Relaxed surfaces of LaPdSb2 (P4/nmm)

Miller indices refer to the conventional cell with roughly a = 4.5 Å, c = 10.1 Å. A slab's termination, or an adsorbate's site, needn't be the most stable one. Unless it was free, the lattice is the bulk crystal's, which may come from another functional.

A (101) slab (6 La, 6 Pd and 12 Sb atoms), relaxed in r2SCAN+rVV10:
24
Lattice="4.5017 0 0 0 11.0628 0 0 0 27.1069" pbc="T T F"
Sb 1.125 7.94 7.669
Sb 1.125 3.111 8.522
Pd 3.376 8.716 8.678
La 3.376 5.747 9.415
La 1.125 11.018 9.505
Sb 3.376 2.468 10.305
Pd 1.125 7.957 10.404
Sb 3.376 9.275 11.22
Sb 1.125 5.643 11.842
Sb 1.125 1.34 12.618
Pd 3.376 6.936 12.584
La 3.376 3.803 13.461
La 1.125 9.164 13.646
Sb 3.376 0.564 14.489
Pd 1.125 6.031 14.523
Sb 3.376 7.323 15.264
Sb 1.125 3.692 15.886
Pd 3.376 5.009 16.703
Sb 1.125 10.498 16.802
La 3.376 1.949 17.602
La 1.125 7.22 17.692
Pd 1.125 4.25 18.429
Sb 3.376 9.856 18.585
Sb 3.376 5.027 19.438

A (001) slab (4 La, 4 Pd and 8 Sb atoms), relaxed in r2SCAN+rVV10 with the first 7 atoms held:
16
Lattice="4.5017 0 0 0 4.5017 0 0 0 33.3161" pbc="T T F"
Pd 3.376 1.125 12.873
Pd 1.125 3.376 12.873
Sb 1.125 1.125 14.331
La 3.376 3.376 15.391
Sb 3.376 1.125 17.925
Sb 1.125 3.376 17.925
La 1.125 1.125 20.46
Sb 3.376 1.125 7.795
Sb 1.125 3.376 7.795
La 1.125 1.125 10.365
Sb 3.376 3.376 11.411
Sb 3.376 3.376 21.413
Pd 3.376 1.125 22.97
Pd 1.125 3.376 22.97
Sb 1.125 1.125 24.596
La 3.376 3.376 25.105

A (102) slab (8 La, 8 Pd and 16 Sb atoms), relaxed in r2SCAN+rVV10:
32
Lattice="4.5017 0 0 0 13.5344 0 0 0 27.4152" pbc="T T F"
Sb 1.125 4.213 7.997
La 1.125 1.011 8.16
Sb 1.125 8.508 8.256
Pd 1.125 11.099 8.314
Sb 3.376 12.36 8.567
Pd 3.376 9.59 9.264
La 3.376 6.342 9.532
Sb 3.376 3.034 9.597
Pd 1.125 8.347 10.894
La 1.125 11.653 11.163
Sb 1.125 1.486 11.382
Sb 1.125 5.762 11.834
Sb 3.376 9.27 11.996
Sb 3.376 0.06 12.892
Pd 3.376 6.733 12.937
La 3.376 3.475 13.004
La 1.125 8.621 14.411
Pd 1.125 5.363 14.478
Sb 1.125 12.036 14.523
Sb 1.125 2.826 15.419
Sb 3.376 6.333 15.581
Sb 3.376 10.61 16.033
La 3.376 0.443 16.252
Pd 3.376 3.749 16.521
Sb 1.125 9.062 17.818
La 1.125 5.753 17.884
Pd 1.125 2.506 18.151
Sb 1.125 13.27 18.849
Pd 3.376 0.997 19.101
Sb 3.376 3.588 19.159
La 3.376 11.085 19.255
Sb 3.376 7.883 19.418

A (112) slab (8 La, 8 Pd and 16 Sb atoms), relaxed in r2SCAN+rVV10:
32
Lattice="6.3663 0 0 0 11.9436 0 0 0 24.8586" pbc="T T F"
Sb 0 10.673 7.633
La 3.183 11.545 8.311
Sb 1.48 2.549 8.525
Sb 4.886 2.549 8.525
Pd 1.414 8.596 8.52
Pd 4.952 8.596 8.52
La 3.183 5.552 8.557
Sb 0 6.378 8.704
Sb 3.183 8.937 10.418
Pd 1.543 6.842 10.873
Pd 4.823 6.842 10.873
Sb 1.669 0.952 10.999
Sb 4.698 0.952 10.999
La 0 9.863 11.002
La 0 3.936 11.243
Sb 3.183 4.841 11.746
Sb 0 7.169 13.113
La 3.183 8.074 13.615
La 3.183 2.147 13.856
Sb 1.515 11.058 13.86
Sb 4.852 11.058 13.86
Pd 1.64 5.169 13.985
Pd 4.726 5.169 13.985
Sb 0 3.073 14.441
Sb 3.183 5.632 16.155
Pd 1.769 3.414 16.338
Pd 4.597 3.414 16.338
La 0 6.459 16.302
Sb 1.703 9.461 16.334
Sb 4.663 9.461 16.334
La 0 0.465 16.548
Sb 3.183 1.337 17.226

A (103) slab (8 La, 8 Pd and 16 Sb atoms), relaxed in r2SCAN+rVV10:
32
Lattice="4.5017 0 0 0 16.8672 0 0 0 25.0795" pbc="T T F"
Sb 1.125 11.305 7.648
Sb 3.376 5.608 8.138
Pd 1.125 13.911 8.117
La 3.376 8.997 8.603
Sb 3.376 15.177 8.587
La 1.125 0.574 8.713
Pd 3.376 12.24 8.809
Sb 1.125 3.982 9.055
Pd 1.125 10.675 10.218
Sb 1.125 7.926 10.629
Sb 3.376 2.067 10.751
La 1.125 13.908 10.958
La 3.376 5.411 11.421
Sb 3.376 11.401 11.449
Sb 1.125 0.418 11.903
Pd 3.376 8.689 11.927
Pd 1.125 7.024 13.152
Sb 3.376 15.295 13.177
Sb 1.125 4.312 13.63
La 1.125 10.302 13.658
La 3.376 1.805 14.121
Sb 1.125 13.646 14.328
Sb 3.376 7.786 14.45
Pd 3.376 5.038 14.861
Sb 3.376 11.731 16.024
Pd 1.125 3.473 16.27
La 3.376 15.139 16.366
Sb 1.125 0.536 16.493
La 1.125 6.716 16.476
Sb 1.125 10.105 16.941
Pd 3.376 1.802 16.962
Sb 3.376 4.408 17.432

A (201) slab (10 La, 10 Pd and 20 Sb atoms), relaxed in r2SCAN+rVV10:
40
Lattice="4.5017 0 0 0 20.7061 0 0 0 26.6249" pbc="T T F"
Sb 1.125 4.193 7.962
Sb 1.125 18.536 8.386
La 3.376 6.776 8.517
Sb 3.376 10.325 8.842
Pd 1.125 9.082 9.171
Pd 3.376 19.499 9.18
La 1.125 1.229 9.513
Sb 3.376 3.782 9.888
Sb 1.125 14.014 10.197
La 3.376 16.745 10.578
Sb 1.125 7.1 10.848
Pd 3.376 8.659 11.018
Pd 1.125 19.076 11.078
Sb 3.376 20.583 11.524
La 1.125 11.029 11.577
Sb 3.376 13.739 12.067
Sb 1.125 3.203 12.253
La 3.376 5.675 12.747
Sb 1.125 17.094 13.007
Pd 3.376 18.547 13.269
Pd 1.125 8.108 13.356
Sb 3.376 9.561 13.618
La 1.125 0.274 13.878
Sb 3.376 2.746 14.372
Sb 1.125 12.916 14.558
La 3.376 15.626 15.047
Sb 1.125 6.072 15.101
Pd 3.376 7.579 15.547
Pd 1.125 17.996 15.607
Sb 3.376 19.555 15.777
La 1.125 9.91 16.047
Sb 3.376 12.641 16.428
Sb 1.125 2.167 16.737
La 3.376 4.72 17.112
Pd 1.125 7.156 17.445
Pd 3.376 17.573 17.454
Sb 1.125 16.33 17.783
La 1.125 19.879 18.108
Sb 3.376 8.119 18.239
Sb 3.376 1.756 18.663
